Relaxed crystal structures

CsBiNb2O7 (Pmc21), relaxed in HSE06:
{"group": "Pmc2_1", "cell": {"a": 11.571, "b": 5.419, "c": 5.502}, "sites": [["Cs", "2a", 0, 0.2447, 0], ["Bi", "2b", 0.5, 0.2189, 0.0636], ["Nb", "4c", 0.2951, 0.2551, 0.4948], ["O", "2b", 0.5, 0.1798, 0.4558], ["O", "4c", 0.1443, 0.2725, 0.4967], ["O", "4c", 0.3202, 0.0485, 0.1802], ["O", "4c", 0.3408, 0.4721, 0.7584]]}

RbBiNb2O7 (Pmc21), relaxed in HSE06:
{"group": "Pmc2_1", "cell": {"a": 11.391, "b": 5.378, "c": 5.46}, "sites": [["Rb", "2a", 0, 0.2496, 0], ["Bi", "2b", 0.5, 0.2222, 0.0594], ["Nb", "4c", 0.2894, 0.2547, 0.4911], ["O", "2b", 0.5, 0.1777, 0.454], ["O", "4c", 0.1362, 0.2745, 0.4948], ["O", "4c", 0.3151, 0.0531, 0.1741], ["O", "4c", 0.3374, 0.4677, 0.7601]]}

LiBiNb2O7 (Aem2), relaxed in HSE06:
{"group": "Aem2", "cell": {"a": 5.335, "b": 20.88, "c": 5.45}, "sites": [["Li", "4b", 0.5, 0, 0.245], ["Bi", "4c", 0.232, 0.25, 0.0562], ["Nb", "8d", 0.2562, 0.1357, 0.4897], ["O", "4c", 0.1725, 0.25, 0.4513], ["O", "8d", 0.3291, 0.0537, 0.4955], ["O", "8d", 0.0497, 0.1456, 0.1767], ["O", "8d", 0.4697, 0.1671, 0.7544]]}

NaBiNb2O7 (P212121), relaxed in HSE06:
{"group": "P2_12_12_1", "cell": {"a": 5.384, "b": 21.866, "c": 5.47}, "sites": [["Na", "4a", 0.7453, 0.7466, 0.7507], ["Bi", "4a", 0.4698, -0.0006, 0.5715], ["Nb", "4a", 0.5053, 0.1095, 1.0027], ["Nb", "4a", 0.5048, 0.8904, 1.0034], ["O", "4a", 0.4311, 0.0001, 0.9656], ["O", "4a", 0.5208, 0.1895, 0.0027], ["O", "4a", 0.5216, 0.8104, 0.0066], ["O", "4a", 0.2989, 0.0959, 0.6888], ["O", "4a", 0.2998, 0.9052, 0.688], ["O", "4a", 0.7213, 0.0854, 0.2681], ["O", "4a", 0.7205, 0.9156, 0.2685]]}

PbBiHg2F7 (Cmcm), relaxed in HSE06:
{"group": "Cmcm", "cell": {"a": 7.533, "b": 12.969, "c": 9.195}, "sites": [["Pb", "4c", 0, 0.3481, 0.25], ["Bi", "4c", 0, 0.7109, 0.25], ["Hg", "8f", 0, 0.0873, 0.0624], ["F", "4c", 0, 0.5253, 0.25], ["F", "8g", 0.1829, 0.1582, 0.25], ["F", "8g", 0.1762, 0.8466, 0.25], ["F", "8f", 0, 0.2665, 0.998]]}

CaBiHg2F7 (P1), relaxed in r2SCAN:
{"group": "P1", "cell": {"a": 7.039, "b": 6.993, "c": 4.518, "alpha": 80.01, "beta": 88.56, "gamma": 61.69}, "sites": [["Ca", "1a", 0.323, 0.323, 0.5], ["Bi", "1a", 0.6627, 0.7261, 0.4082], ["Hg", "1a", 0.007, 0.165, 0.0987], ["Hg", "1a", 1.0229, 0.8939, 0.783], ["F", "1a", 0.4996, 0.5268, 0.4515], ["F", "1a", 0.9612, 0.3639, 0.4413], ["F", "1a", 0.3366, 0.9653, 0.5236], ["F", "1a", 0.6638, 0.0403, 0.5202], ["F", "1a", 0.0425, 0.6805, 0.4829], ["F", "1a", 0.2779, 0.3038, 0.0033], ["F", "1a", 0.7343, 0.6144, 0.876]]}

PbBiHg2F7 (P1), relaxed in HSE06:
{"group": "P1", "cell": {"a": 7.287, "b": 7.566, "c": 4.696, "alpha": 85.35, "beta": 85.82, "gamma": 61.48}, "sites": [["Pb", "1a", 0.323, 0.323, 0.53], ["Bi", "1a", 0.6493, 0.7146, 0.5237], ["Hg", "1a", 0.0145, 0.1483, 0.1507], ["Hg", "1a", -0.0085, 0.906, 0.8328], ["F", "1a", 0.4896, 0.5338, 0.6015], ["F", "1a", 0.9513, 0.3554, 0.476], ["F", "1a", 0.3293, 0.9552, 0.5081], ["F", "1a", 0.6615, 0.0145, 0.57], ["F", "1a", 0.0208, 0.6699, 0.5893], ["F", "1a", 0.2503, 0.2843, 0.0049], ["F", "1a", 0.6509, 0.7045, 0.9787]]}

BiHg2BeF7 (P1), relaxed in r2SCAN:
{"group": "P1", "cell": {"a": 6.535, "b": 4.386, "c": 6.776, "alpha": 97.71, "beta": 77.11, "gamma": 116.78}, "sites": [["Be", "1a", 0.085, 0.715, 0.493], ["Bi", "1a", 0.5755, 0.5197, 0.4375], ["Hg", "1a", 0.1922, 0.2876, 0.0298], ["Hg", "1a", 0.8132, 1.0752, 0.9036], ["F", "1a", 0.5289, 0.3935, 0.104], ["F", "1a", 0.5112, 0.7804, 0.7668], ["F", "1a", 0.8582, 0.5314, 0.6496], ["F", "1a", 0.9925, 0.7769, 0.3155], ["F", "1a", 0.2543, 0.0443, 0.5903], ["F", "1a", 0.2172, 0.4963, 0.4062], ["F", "1a", 0.656, 1.045, 0.3354]]}

BiHg2BeF7 (P1), relaxed in HSE06:
{"group": "P1", "cell": {"a": 6.583, "b": 4.429, "c": 6.981, "alpha": 96.19, "beta": 79.05, "gamma": 116.37}, "sites": [["Be", "1a", 0.085, 0.715, 0.493], ["Bi", "1a", 0.5724, 0.518, 0.4392], ["Hg", "1a", 0.1829, 0.2802, 0.045], ["Hg", "1a", 0.8219, 0.0517, 0.8923], ["F", "1a", 0.5152, 0.397, 0.1225], ["F", "1a", 0.5275, 0.7702, 0.7584], ["F", "1a", 0.871, 0.5308, 0.6473], ["F", "1a", 0.9799, 0.7695, 0.3235], ["F", "1a", 0.2516, 0.0447, 0.5827], ["F", "1a", 0.2197, 0.5088, 0.4051], ["F", "1a", 0.6519, 0.0372, 0.3491]]}

BiHg2BeF7 (P1), relaxed in r2SCAN:
{"group": "P1", "cell": {"a": 6.536, "b": 4.386, "c": 7.567, "alpha": 62.57, "beta": 93.55, "gamma": 116.75}, "sites": [["Bi", "1a", 0, 0, 0], ["Be", "1a", 0.5095, 0.1402, 0.0551], ["Hg", "1a", 0.6169, 0.1762, 0.5922], ["Hg", "1a", 0.2378, 0.0876, 0.466], ["F", "1a", -0.0463, 0.2085, 0.6667], ["F", "1a", 0.9359, -0.0688, 0.3293], ["F", "1a", 0.283, 0.7999, 0.2118], ["F", "1a", 0.4167, 0.3793, 0.8777], ["F", "1a", 0.6788, 0.3723, 0.1523], ["F", "1a", 0.6419, 0.0085, 0.9685], ["F", "1a", 0.0803, 0.6276, 0.8979]]}

BiHg2BeF7 (P1), relaxed in r2SCAN:
{"group": "P1", "cell": {"a": 6.209, "b": 5.006, "c": 5.569, "alpha": 92.65, "beta": 96.48, "gamma": 88.83}, "sites": [["Bi", "1a", 0, 0, 0], ["Be", "1a", 0.4913, 0.062, 0.96], ["Hg", "1a", 0.287, 0.5429, 0.5357], ["Hg", "1a", 0.6574, 0.5937, 0.4003], ["F", "1a", 0.1117, 0.0979, 0.3684], ["F", "1a", 0.9309, 0.6269, 0.1615], ["F", "1a", 0.3434, 0.8174, -0.005], ["F", "1a", 0.3164, 0.2837, 0.9338], ["F", "1a", 0.6706, 0.0907, 1.1825], ["F", "1a", 0.6302, 1.0275, 0.7509], ["F", "1a", 0.9839, 0.6412, 0.6871]]}

BiHg2BeF7 (Pc), relaxed in HSE06:
{"group": "Pc", "cell": {"a": 5.895, "b": 5.315, "c": 12.233, "beta": 96.17}, "sites": [["Bi", "2a", 0, 0.9159, 0], ["Be", "2a", 0.9458, -0.0223, 0.2449], ["Hg", "2a", 0.5531, 0.5133, 0.1435], ["Hg", "2a", 0.3873, 0.4426, 0.323], ["F", "2a", 0.3308, 0.0073, 0.0614], ["F", "2a", 0.1641, 0.5635, 0.9603], ["F", "2a", 0.9853, 0.74, 0.1718], ["F", "2a", 0.9112, 0.1823, 0.1542], ["F", "2a", 0.1604, 1.0205, 0.3303], ["F", "2a", 0.7534, -0.0438, 0.3167], ["F", "2a", 0.6803, 0.6054, 0.9923]]}

BiHg2BeF7 (Cc), relaxed in HSE06:
{"group": "Cc", "cell": {"a": 12.234, "b": 10.067, "c": 12.212, "beta": 92.67}, "sites": [["Bi", "4a", 0, 0.0182, 0], ["Bi", "4a", 0.0521, 0.4286, 0.0079], ["Hg", "4a", 0.2498, 0.2313, 0.3674], ["Hg", "4a", 0.2513, 0.2058, 0.6891], ["Hg", "4a", 0.3271, 0.2676, 0.1815], ["Hg", "4a", 0.3328, 0.22, 0.8834], ["Be", "4a", 0.0276, 0.0213, 0.2554], ["Be", "4a", 0.0701, 0.5023, 0.2609], ["F", "4a", 0.0282, 0.1053, 0.8282], ["F", "4a", 0.0217, 0.1304, 0.3446], ["F", "4a", 0.0264, 0.3757, 0.8251], ["F", "4a", 0.1072, 0.414, 0.361], ["F", "4a", 0.1258, 0.0262, 0.1837], ["F", "4a", 0.1568, 0.5394, 0.179], ["F", "4a", 0.1858, 0.1823, 0.5233], ["F", "4a", 0.1898, 0.272, 0.0193], ["F", "4a", 0.3389, 0.4743, 0.4473], ["F", "4a", 0.3917, 0.0167, 0.9749], ["F", "4a", 0.4264, 0.4775, 0.6719], ["F", "4a", 0.4274, 0.299, 0.0381], ["F", "4a", 0.4631, 0.2597, 0.5193], ["F", "4a", 0.4815, 0.0668, 0.6849]]}

BiHg2BeF7 (P-1), relaxed in HSE06:
{"group": "P-1", "cell": {"a": 6.559, "b": 4.509, "c": 13.917, "alpha": 92.54, "beta": 80.49, "gamma": 116.81}, "sites": [["Be", "2i", 0.094, 0.5238, 0.2621], ["Bi", "2i", 0.577, 0.3341, 0.234], ["Hg", "2i", 0.1888, 0.0823, 0.031], ["Hg", "2i", 0.8309, 0.8262, 0.457], ["F", "2i", 0.5229, 0.2441, 0.0735], ["F", "2i", 0.5351, 0.5373, 0.3903], ["F", "2i", 0.8748, 0.3346, 0.3394], ["F", "2i", 0.9938, 0.59, 0.1754], ["F", "2i", 0.2593, 0.8412, 0.3073], ["F", "2i", 0.2255, 0.3205, 0.2229], ["F", "2i", 0.6602, 0.8447, 0.1907]]}

BiHg2BeF7 (Pc), relaxed in HSE06:
{"group": "Pc", "cell": {"a": 8.624, "b": 6.641, "c": 8.577, "beta": 83.26}, "sites": [["Bi", "2a", 0, 0.0965, 0], ["Be", "2a", -0.0233, 0.3809, 0.3329], ["Hg", "2a", 0.3386, 0.2004, 0.2212], ["Hg", "2a", 0.5933, 0.1312, 0.3325], ["F", "2a", 0.8398, 0.2907, 0.2535], ["F", "2a", 0.1216, 0.3728, 0.2013], ["F", "2a", 0.0171, 0.7581, -0.0308], ["F", "2a", 0.9446, 0.5948, 0.3928], ["F", "2a", 0.0611, 0.9568, 0.2508], ["F", "2a", 0.2565, 0.1043, 0.9821], ["F", "2a", 0.7354, -0.01, 0.4887]]}

BiHg2BeF7 (Pc), relaxed in HSE06:
{"group": "Pc", "cell": {"a": 8.988, "b": 5.151, "c": 12.19, "beta": 138.54}, "sites": [["Bi", "2a", 0, 0.8838, 0], ["Be", "2a", 0.9472, 0.9856, 0.2199], ["Hg", "2a", 0.559, 0.505, 0.4313], ["Hg", "2a", 0.3776, 0.5216, 0.5181], ["F", "2a", 0.335, -0.0559, 0.2281], ["F", "2a", 0.143, 0.506, 0.0302], ["F", "2a", 0.9831, 0.7293, 0.1714], ["F", "2a", 0.9109, 0.1808, 0.1047], ["F", "2a", 0.1591, 0.0405, 0.4101], ["F", "2a", 0.759, 0.9775, 0.1994], ["F", "2a", 0.6784, 0.5909, 0.8372]]}

CsBiTa2O7 (Pmc21), relaxed in HSE06:
{"group": "Pmc2_1", "cell": {"a": 11.653, "b": 5.419, "c": 5.5}, "sites": [["Cs", "2a", 0, 0.2464, 0], ["Bi", "2b", 0.5, 0.2187, 0.0665], ["Ta", "4c", 0.2966, 0.2556, 0.4949], ["O", "2b", 0.5, 0.1822, 0.4609], ["O", "4c", 0.1453, 0.2718, 0.4985], ["O", "4c", 0.3225, 0.0469, 0.1877], ["O", "4c", 0.3419, 0.4723, 0.7634]]}

KBiNb2O7 (P1), relaxed in HSE06:
{"group": "P1", "cell": {"a": 5.389, "b": 5.471, "c": 11.449, "alpha": 83.04, "beta": 83.16, "gamma": 89.82}, "sites": [["K", "1a", 0.139, 0.889, 0.945], ["K", "1a", 0.6474, 0.3928, 0.9361], ["Bi", "1a", 0.2283, 0.0697, 0.475], ["Bi", "1a", 0.787, 0.5696, 0.4752], ["Nb", "1a", 0.208, 0.4474, 0.6883], ["Nb", "1a", 0.7008, 0.9475, 0.6882], ["Nb", "1a", 0.3174, 0.5555, 0.2636], ["Nb", "1a", 0.8057, 0.0551, 0.2636], ["O", "1a", 0.1851, 0.4628, 0.4812], ["O", "1a", 0.8271, 0.9614, 0.4811], ["O", "1a", 0.1871, 0.408, 0.8442], ["O", "1a", 0.6426, 0.9114, 0.8439], ["O", "1a", 0.3722, 0.5988, 0.1102], ["O", "1a", 0.829, 0.0971, 0.11], ["O", "1a", 0.0144, 0.1323, 0.6658], ["O", "1a", 0.9028, 0.6312, 0.6668], ["O", "1a", 0.1005, 0.2355, 0.2951], ["O", "1a", 1.0052, 0.7354, 0.2943], ["O", "1a", 0.4303, 0.7277, 0.6436], ["O", "1a", 0.4991, 0.2278, 0.6426], ["O", "1a", 0.5203, 0.8085, 0.3137], ["O", "1a", 0.576, 0.308, 0.3136]]}
